Relaxed structures: C3BrN

Hydrostatic pressure was applied to C3BrN. The atoms and the lattice relaxed at each pressure.

C3BrN (P21/m), relaxed in rVV10 (our DFT code):
{"group": "P2_1/m", "cell": {"a": 5.041, "b": 6.067, "c": 6.041, "beta": 96.72}, "sites": [["Br", "2e", 0.2551, 0.75, 0.5204], ["C", "2e", 0.0409, 0.75, 0.7363], ["C", "2e", 0.1088, 0.25, 0.1184], ["C", "2e", 0.2784, 0.25, 0.9598], ["N", "2e", 0.4253, 0.25, 0.823]]}

C3BrN (P21/m), relaxed in r2SCAN+D3(BJ) (our DFT code):
{"group": "P2_1/m", "cell": {"a": 5.063, "b": 6.105, "c": 6.062, "beta": 96.37}, "sites": [["Br", "2e", 0.2519, 0.75, 0.5249], ["C", "2e", 0.0405, 0.75, 0.7372], ["C", "2e", 0.1081, 0.25, 0.1189], ["C", "2e", 0.2766, 0.25, 0.9612], ["N", "2e", 0.4219, 0.25, 0.8255]]}

C3BrN (P21/m), relaxed in LDA (VASP) (doubtful: it relaxed to a cell whose proportions differ from the given one's by over 8%):
{"group": "P2_1/m", "cell": {"a": 4.827, "b": 5.724, "c": 6.048, "beta": 96.13}, "sites": [["Br", "2e", 0.2568, 0.25, 0.5172], ["C", "2e", 0.0414, 0.25, 0.7349], ["C", "2e", 0.1112, 0.75, 0.1166], ["C", "2e", 0.2825, 0.75, 0.9553], ["N", "2e", 0.4315, 0.75, 0.8151]]}

C3BrN (P21/m), relaxed in r2SCAN+rVV10+SOC (our DFT code):
{"group": "P2_1/m", "cell": {"a": 5.011, "b": 6.023, "c": 6.071, "beta": 96.72}, "sites": [["Br", "2e", 0.2511, 0.25, 0.5249], ["C", "2e", 0.0395, 0.25, 0.7376], ["C", "2e", 0.1095, 0.75, 0.1184], ["C", "2e", 0.2788, 0.75, 0.9608], ["N", "2e", 0.4248, 0.75, 0.8254]]}

C3BrN (P21/m), relaxed in SCAN+rVV10 (VASP):
{"group": "P2_1/m", "cell": {"a": 4.99, "b": 5.992, "c": 6.035, "beta": 96.76}, "sites": [["Br", "2e", 0.2514, 0.25, 0.5237], ["C", "2e", 0.0391, 0.25, 0.738], ["C", "2e", 0.1112, 0.75, 0.118], ["C", "2e", 0.281, 0.75, 0.9604], ["N", "2e", 0.4282, 0.75, 0.8241]]}

C3BrN (P21/m), relaxed in PBEsol+D3 (SIESTA):
{"group": "P2_1/m", "cell": {"a": 4.979, "b": 5.809, "c": 5.765, "beta": 100.22}, "sites": [["Br", "2e", 0.2579, 0.75, 0.5172], ["C", "2e", 0.0438, 0.75, 0.7333], ["C", "2e", 0.1087, 0.25, 0.1151], ["C", "2e", 0.2816, 0.25, 0.9537], ["N", "2e", 0.4322, 0.25, 0.813]]}

C3BrN (P21/m), at 1 GPa, relaxed in HSE06+D3 (VASP):
{"group": "P2_1/m", "cell": {"a": 5.059, "b": 6.121, "c": 5.965, "beta": 96.86}, "sites": [["Br", "2e", 0.2542, 0.75, 0.5206], ["C", "2e", 0.0419, 0.75, 0.734], ["C", "2e", 0.1066, 0.25, 0.1217], ["C", "2e", 0.2772, 0.25, 0.963], ["N", "2e", 0.4237, 0.25, 0.8277]]}

C3BrN (P21/m), at 1 GPa, relaxed in rVV10 (our DFT code):
{"group": "P2_1/m", "cell": {"a": 4.971, "b": 5.88, "c": 5.9, "beta": 98.6}, "sites": [["Br", "2e", 0.259, 0.25, 0.5189], ["C", "2e", 0.0445, 0.25, 0.7361], ["C", "2e", 0.1062, 0.75, 0.1181], ["C", "2e", 0.2781, 0.75, 0.9603], ["N", "2e", 0.4277, 0.75, 0.8244]]}

C3BrN (P21/m), at 1 GPa, relaxed in r2SCAN+D3(BJ) (our DFT code):
{"group": "P2_1/m", "cell": {"a": 4.947, "b": 5.873, "c": 5.952, "beta": 98.21}, "sites": [["Br", "2e", 0.2541, 0.25, 0.5235], ["C", "2e", 0.0422, 0.25, 0.7372], ["C", "2e", 0.1076, 0.75, 0.1182], ["C", "2e", 0.2787, 0.75, 0.9612], ["N", "2e", 0.4268, 0.75, 0.8261]]}

C3BrN (P21/m), at 1 GPa, relaxed in LDA (VASP):
{"group": "P2_1/m", "cell": {"a": 4.791, "b": 5.606, "c": 5.857, "beta": 98.62}, "sites": [["Br", "2e", 0.2597, 0.25, 0.5164], ["C", "2e", 0.0446, 0.25, 0.735], ["C", "2e", 0.1087, 0.75, 0.1162], ["C", "2e", 0.2824, 0.75, 0.9562], ["N", "2e", 0.4343, 0.75, 0.8175]]}

C3BrN (P21/m), at 1 GPa, relaxed in r2SCAN+rVV10+SOC (our DFT code):
{"group": "P2_1/m", "cell": {"a": 4.925, "b": 5.828, "c": 5.941, "beta": 98.53}, "sites": [["Br", "2e", 0.254, 0.25, 0.5233], ["C", "2e", 0.0419, 0.25, 0.7374], ["C", "2e", 0.1081, 0.75, 0.1179], ["C", "2e", 0.2797, 0.75, 0.9608], ["N", "2e", 0.4283, 0.75, 0.8259]]}

C3BrN (P21/m), at 1 GPa, relaxed in SCAN+rVV10 (VASP):
{"group": "P2_1/m", "cell": {"a": 4.895, "b": 5.791, "c": 5.936, "beta": 98.19}, "sites": [["Br", "2e", 0.2528, 0.25, 0.5199], ["C", "2e", 0.0397, 0.25, 0.7356], ["C", "2e", 0.1112, 0.75, 0.1191], ["C", "2e", 0.2833, 0.75, 0.9616], ["N", "2e", 0.4333, 0.75, 0.8259]]}

C3BrN (P21/m), at 1 GPa, relaxed in PBEsol+D3 (SIESTA):
{"group": "P2_1/m", "cell": {"a": 4.9, "b": 5.667, "c": 5.725, "beta": 101.22}, "sites": [["Br", "2e", 0.2592, 0.25, 0.5163], ["C", "2e", 0.0455, 0.25, 0.7337], ["C", "2e", 0.1075, 0.75, 0.1141], ["C", "2e", 0.2829, 0.75, 0.9539], ["N", "2e", 0.4366, 0.75, 0.8148]]}

C3BrN (P21/m), at 2 GPa, relaxed in rVV10 (our DFT code):
{"group": "P2_1/m", "cell": {"a": 4.897, "b": 5.743, "c": 5.853, "beta": 99.58}, "sites": [["Br", "2e", 0.2588, 0.25, 0.5186], ["C", "2e", 0.0443, 0.25, 0.7366], ["C", "2e", 0.1067, 0.75, 0.117], ["C", "2e", 0.2803, 0.75, 0.9596], ["N", "2e", 0.4316, 0.75, 0.8242]]}

C3BrN (P21/m), at 2 GPa, relaxed in LDA (VASP):
{"group": "P2_1/m", "cell": {"a": 4.755, "b": 5.508, "c": 5.757, "beta": 99.99}, "sites": [["Br", "2e", 0.2615, 0.25, 0.5155], ["C", "2e", 0.0464, 0.25, 0.7349], ["C", "2e", 0.107, 0.75, 0.1157], ["C", "2e", 0.2823, 0.75, 0.9565], ["N", "2e", 0.4359, 0.75, 0.8185]]}

C3BrN (P21/m), at 2 GPa, relaxed in r2SCAN+rVV10+SOC (our DFT code):
{"group": "P2_1/m", "cell": {"a": 4.868, "b": 5.7, "c": 5.86, "beta": 99.66}, "sites": [["Br", "2e", 0.2559, 0.25, 0.522], ["C", "2e", 0.0434, 0.25, 0.7371], ["C", "2e", 0.1071, 0.75, 0.1174], ["C", "2e", 0.2803, 0.75, 0.9606], ["N", "2e", 0.4307, 0.75, 0.826]]}

C3BrN (P21/m), at 2 GPa, relaxed in SCAN+rVV10 (VASP):
{"group": "P2_1/m", "cell": {"a": 4.848, "b": 5.672, "c": 5.845, "beta": 99.41}, "sites": [["Br", "2e", 0.2555, 0.25, 0.5193], ["C", "2e", 0.0423, 0.25, 0.736], ["C", "2e", 0.1092, 0.75, 0.1182], ["C", "2e", 0.2827, 0.75, 0.961], ["N", "2e", 0.4344, 0.75, 0.8258]]}

C3BrN (P21/m), at 2 GPa, relaxed in PBEsol+D3 (SIESTA):
{"group": "P2_1/m", "cell": {"a": 4.836, "b": 5.561, "c": 5.7, "beta": 101.86}, "sites": [["Br", "2e", 0.2597, 0.25, 0.5157], ["C", "2e", 0.0456, 0.25, 0.7337], ["C", "2e", 0.1076, 0.75, 0.1134], ["C", "2e", 0.2848, 0.75, 0.9537], ["N", "2e", 0.4403, 0.75, 0.8153]]}

C3BrN (P21/m), at 3 GPa, relaxed in rVV10 (our DFT code):
{"group": "P2_1/m", "cell": {"a": 4.852, "b": 5.645, "c": 5.797, "beta": 100.4}, "sites": [["Br", "2e", 0.2599, 0.25, 0.5178], ["C", "2e", 0.0452, 0.25, 0.7365], ["C", "2e", 0.1062, 0.75, 0.1165], ["C", "2e", 0.2808, 0.75, 0.9593], ["N", "2e", 0.4334, 0.75, 0.8241]]}

C3BrN (P21/m), at 3 GPa, relaxed in LDA (VASP):
{"group": "P2_1/m", "cell": {"a": 4.722, "b": 5.428, "c": 5.693, "beta": 100.92}, "sites": [["Br", "2e", 0.2627, 0.25, 0.515], ["C", "2e", 0.0474, 0.25, 0.7348], ["C", "2e", 0.1061, 0.75, 0.1153], ["C", "2e", 0.2826, 0.75, 0.9565], ["N", "2e", 0.4375, 0.75, 0.819]]}

C3BrN (P21/m), at 3 GPa, relaxed in r2SCAN+rVV10+SOC (our DFT code):
{"group": "P2_1/m", "cell": {"a": 4.82, "b": 5.602, "c": 5.803, "beta": 100.45}, "sites": [["Br", "2e", 0.2572, 0.25, 0.521], ["C", "2e", 0.0443, 0.25, 0.7369], ["C", "2e", 0.1065, 0.75, 0.1169], ["C", "2e", 0.2809, 0.75, 0.9602], ["N", "2e", 0.4327, 0.75, 0.8258]]}

C3BrN (P21/m), at 3 GPa, relaxed in SCAN+rVV10 (VASP):
{"group": "P2_1/m", "cell": {"a": 4.78, "b": 5.565, "c": 5.824, "beta": 100.02}, "sites": [["Br", "2e", 0.256, 0.25, 0.5208], ["C", "2e", 0.0423, 0.25, 0.7381], ["C", "2e", 0.1092, 0.75, 0.1152], ["C", "2e", 0.2839, 0.75, 0.9582], ["N", "2e", 0.437, 0.75, 0.8231]]}

C3BrN (P21/m), at 3 GPa, relaxed in PBEsol+D3 (SIESTA):
{"group": "P2_1/m", "cell": {"a": 4.789, "b": 5.476, "c": 5.676, "beta": 102.41}, "sites": [["Br", "2e", 0.2603, 0.25, 0.5151], ["C", "2e", 0.0458, 0.25, 0.7336], ["C", "2e", 0.1075, 0.75, 0.1129], ["C", "2e", 0.2858, 0.75, 0.9536], ["N", "2e", 0.4429, 0.75, 0.8156]]}
